Relaxed surfaces of GeZn4Te5 (I-4)

Miller indices refer to the conventional cell with roughly a = 9.8 Å, c = 6.2 Å. A slab's termination, or an adsorbate's site, needn't be the most stable one. Unless it was free, the lattice is the bulk crystal's, which may come from another functional.

A (210) slab (5 Ge, 25 Te and 20 Zn atoms), relaxed in r2SCAN+rVV10:
50
Lattice="6.2521 0 0 0 21.8506 0 0 0 23.2823" pbc="T T F"
Te 4.262 0.053 6.754
Ge 2.894 6.593 7.14
Te 4.686 13.04 7.192
Te 4.71 17.498 7.189
Te 4.694 4.491 7.276
Te 4.745 8.63 7.371
Zn 3.421 2.263 7.772
Zn 3.416 19.686 7.766
Zn 3.522 10.849 7.922
Zn 3.528 15.278 7.859
Ge 6.147 0.008 9.099
Zn 6.186 13.011 9.345
Te 1.357 15.246 9.274
Zn 6.159 4.529 9.446
Zn 6.136 17.466 9.385
Te 1.486 2.364 9.496
Te 1.484 10.857 9.516
Te 1.546 19.536 9.541
Te 1.584 6.584 9.589
Zn 6.183 8.659 9.573
Te 4.632 0.023 11.523
Zn 3.142 2.232 11.562
Te 4.693 4.37 11.641
Zn 3.109 10.93 11.622
Te 4.767 13 11.608
Ge 3.012 15.295 11.641
Zn 3.142 6.508 11.721
Te 4.767 17.59 11.674
Zn 3.109 19.66 11.661
Te 4.632 8.718 11.759
Zn 6.183 0.081 13.71
Te 1.584 2.156 13.694
Te 1.546 11.055 13.741
Zn 6.159 4.211 13.836
Te 1.486 6.377 13.786
Te 1.484 19.734 13.766
Zn 6.136 13.125 13.897
Zn 6.186 17.58 13.937
Te 1.357 15.345 14.008
Ge 6.147 8.732 14.183
Zn 3.528 15.313 15.423
Zn 3.522 19.742 15.36
Zn 3.421 6.477 15.51
Zn 3.416 10.905 15.516
Te 4.745 0.11 15.912
Te 4.694 4.249 16.007
Ge 2.894 2.147 16.143
Te 4.71 13.093 16.093
Te 4.686 17.551 16.091
Te 4.262 8.687 16.528

A (132) slab (5 Ge, 25 Te and 20 Zn atoms), relaxed in r2SCAN+rVV10 with the first 10 atoms held:
50
Lattice="7.584 0 0 -2.4299 17.9101 0 0 0 23.3954" pbc="T T F"
Te 1.211 4.529 11.525
Zn 6.311 3.644 11.694
Zn 1.284 7.157 11.744
Te 3.824 7.882 11.676
Ge 3.866 10.767 11.702
Te -1.002 11.738 11.737
Zn -1.137 14.376 11.66
Te 1.362 15.244 11.702
Zn 1.421 17.89 11.711
Te 6.275 1.008 11.87
Te 6.273 0.997 6.926
Ge 1.107 7.342 7.141
Te 1.333 4.567 7.209
Te -1.138 11.518 7.211
Te 1.4 15.228 7.248
Te 3.809 7.972 7.306
Zn 6.673 3.389 7.82
Zn 4.169 10.482 7.872
Zn -0.801 13.996 7.91
Zn 1.722 17.744 7.854
Ge 7.538 0.075 9.399
Zn 2.543 3.736 9.374
Te 2.45 11.698 9.364
Te 5.065 4.511 9.522
Zn 5.08 7.162 9.454
Zn -0.029 10.725 9.46
Zn 2.516 14.349 9.455
Te 5.08 15.098 9.526
Te 2.647 1.048 9.572
Te 0.018 8.068 9.589
Te 5.123 15.22 13.808
Te 2.464 0.787 13.854
Te 5.265 4.611 13.907
Zn 5.116 7.267 13.933
Te 0.04 8.181 13.854
Zn 2.56 14.423 13.94
Ge 2.547 3.657 13.973
Zn 0.076 10.858 13.985
Te 2.55 11.77 14.041
Zn 5.083 17.881 14.006
Zn 1.647 6.987 15.513
Zn 4.258 10.555 15.546
Zn 1.727 17.664 15.517
Zn 6.791 3.342 15.57
Te 3.942 8.055 16.145
Te -1.107 11.747 16.146
Te 1.338 15.173 16.134
Te 6.409 0.842 16.228
Ge -1.37 14.512 16.259
Te 1.306 4.587 16.435

A (310) slab (8 Ge, 40 Te and 32 Zn atoms), relaxed in r2SCAN+rVV10 with the first 30 atoms held:
80
Lattice="12.5043 0 0 3.1261 15.4507 0 0 0 26.6206" pbc="T T F"
Zn 6.253 13.57 11.202
Zn 12.505 13.57 11.202
Te 7.96 11.572 11.427
Te 14.212 11.572 11.427
Ge 6.252 9.27 11.765
Ge 12.504 9.27 11.765
Te 1.707 6.969 12.103
Te 7.96 6.969 12.103
Zn 6.253 4.97 12.329
Zn 12.505 4.97 12.329
Te 1.419 2.752 12.554
Te 7.671 2.752 12.554
Zn 6.252 0.564 12.975
Zn 12.504 0.564 12.975
Te 4.689 13.906 13.31
Te 10.941 13.906 13.31
Zn 3.126 11.797 13.645
Zn 9.378 11.797 13.645
Te 4.545 9.608 14.067
Te 10.797 9.608 14.067
Zn 3.126 7.39 14.292
Zn 9.379 7.39 14.292
Te 4.833 5.392 14.518
Te 11.086 5.392 14.518
Ge 3.126 3.09 14.855
Ge 9.378 3.09 14.855
Te 4.833 0.789 15.193
Te 11.086 0.789 15.193
Zn 6.253 14.241 15.419
Zn 12.505 14.241 15.419
Te 14.028 10.896 7.072
Te 7.961 6.134 7.7
Te 1.609 6.4 7.713
Zn 13.095 8.782 8.042
Te 7.899 1.903 8.334
Te 1.637 2.068 8.325
Ge 9.19 15.313 8.526
Ge 15.484 15.414 8.469
Zn 6.217 7.635 8.555
Zn 6.682 4.107 8.75
Zn 12.947 4.33 8.703
Te 11.153 13.427 8.915
Zn 2.903 11.664 9.02
Te 4.807 13.452 8.968
Te 10.762 8.934 9.324
Te 4.444 9.033 9.513
Zn 9.924 11.362 9.739
Zn 3.079 6.749 9.837
Zn 9.402 6.717 9.895
Te 4.633 4.581 10.263
Te 10.887 4.56 10.27
Zn 9.331 2.333 10.51
Zn 3.059 2.361 10.501
Te 4.674 0.289 10.912
Te 10.954 0.28 10.894
Te 7.809 12.076 15.71
Te 14.073 12.076 15.727
Zn 6.2 10.006 16.104
Zn 12.445 10.019 16.127
Te 7.759 7.785 16.346
Te 14.009 7.789 16.365
Zn 6.281 5.614 16.724
Zn 12.443 5.638 16.79
Zn 6.8 0.949 16.889
Te 1.298 3.348 17.091
Te 7.632 3.392 17.296
Zn 12.292 0.77 17.599
Te 4.813 14.427 17.646
Te 11.15 14.326 17.712
Zn 9.812 8.041 17.919
Zn 3.563 8.242 17.874
Zn 3.081 4.715 18.074
Ge 9.201 12.412 18.11
Ge 2.972 12.49 18.14
Te 10.991 10.316 18.29
Te 4.797 10.435 18.29
Zn 9.956 3.587 18.587
Te 10.973 5.972 18.915
Te 4.839 6.206 18.917
Te 10.887 1.472 19.553

A (121) slab (3 Ge, 15 Te and 12 Zn atoms), relaxed in r2SCAN+rVV10 with the first 10 atoms held:
30
Lattice="7.584 0 0 -3.7184 10.9888 0 0 0 24.306" pbc="T T F"
Te 4.986 3.591 10.712
Zn 2.562 2.552 10.761
Te -1.215 10.947 11.282
Zn 3.87 10.087 11.414
Te 4.005 7.518 12.018
Ge 1.289 6.56 12.178
Te 1.247 3.728 12.729
Zn 6.291 3.031 12.94
Te 6.218 0.413 13.252
Zn 0.016 10.568 13.594
Te -1.236 10.133 6.901
Te 3.825 6.515 7.716
Zn 4.27 9.1 7.83
Ge 6.189 2.353 8.444
Te 1.274 2.985 8.506
Zn 1.607 5.551 8.593
Zn -0.074 9.827 9.108
Te 2.528 10.628 9.195
Te -0.047 7.15 9.765
Zn 5.084 6.17 9.955
Te -0.06 7.997 14.318
Zn 5.005 7.165 14.381
Te 4.869 4.421 14.745
Zn 2.31 3.217 15.083
Te 2.458 0.692 15.656
Ge 7.336 0.207 15.817
Zn 1.743 7.21 15.953
Zn -0.696 4.563 16.14
Te 3.915 8.489 16.364
Te 1.538 4.852 17.108
